Crystal record: BaCu4Sb2 (R-3m)

BaCu4Sb2 was modelled from BaAg4Sb2 (R-3m; itself a constructed crystal) by replacing Ag by Cu.

Structure relaxed by r2SCAN in the program VASP. Also run on that structure: the hybrid HSE06 (VASP). Relaxed separately: PBEsol (VASP) and the machine-learned potential PET-MAD-S 1.6.

Computing times, on virtual CPUs of a shared Intel Xeon server
Method | k-points | One run
r2SCAN (VASP) | 11×11×11 | not given
r2SCAN (GPAW) | 11×11×11 | 17 min on 8 CPUs
PBEsol (VASP) | 11×11×11 | not given
HSE06 (VASP) | 10×10×10 | not given
PET-MAD-S 1.6 | n/a | under 1 s on 1 CPU
One run is the wall time to compute the 7-atom cell from scratch, at fixed geometry with those k-points, plus any analysis of its bands, orbitals and charges, which differs between methods. HSE06 (VASP) takes its exact exchange from every second k-point along each axis.

A machine-learned potential finds that this structure, once disturbed, distorts and gains at least 15 meV per atom. HSE06 tends to make a metal's bands too wide and its moments too large, so a GGA is often nearer to measurement. The density of states is a broadened average over interpolated bands, and can be 20% or more from the value at the Fermi level itself.

The crystal is trigonal (R-3m). Its primitive cell in extended XYZ format, in Å:
7
Lattice="-2.1884 3.7904 0 2.1884 3.7904 0 -2.1884 -1.2635 -8.6845" pbc="T T T"
Cu 0 2.527 -5.011
Cu -2.188 3.79 -3.673
Cu -2.188 1.263 -5.65
Cu 0 5.054 -3.034
Sb 0 2.527 -2.37
Sb -2.188 3.79 -6.315
Ba 0 0 0

Property | Method and value
Formation energy (eV/atom) | r2SCAN gives −0.310, PBEsol gives −0.272, PET-MAD-S 1.6 gives −0.323
Volume per atom (Å³) | r2SCAN gives 20.58, PBEsol gives 19.90, PET-MAD-S 1.6 gives 20.42
Density of states at E_F (states/eV per atom) | r2SCAN gives 0.31, HSE06 gives 0.20, PBEsol gives 0.36

It has no band gap in r2SCAN, and the states at the Fermi level are mainly Cu d and Sb p. It has none in HSE06 either.

At 0 K, PET-MAD-S 1.6 finds it unstable against strain.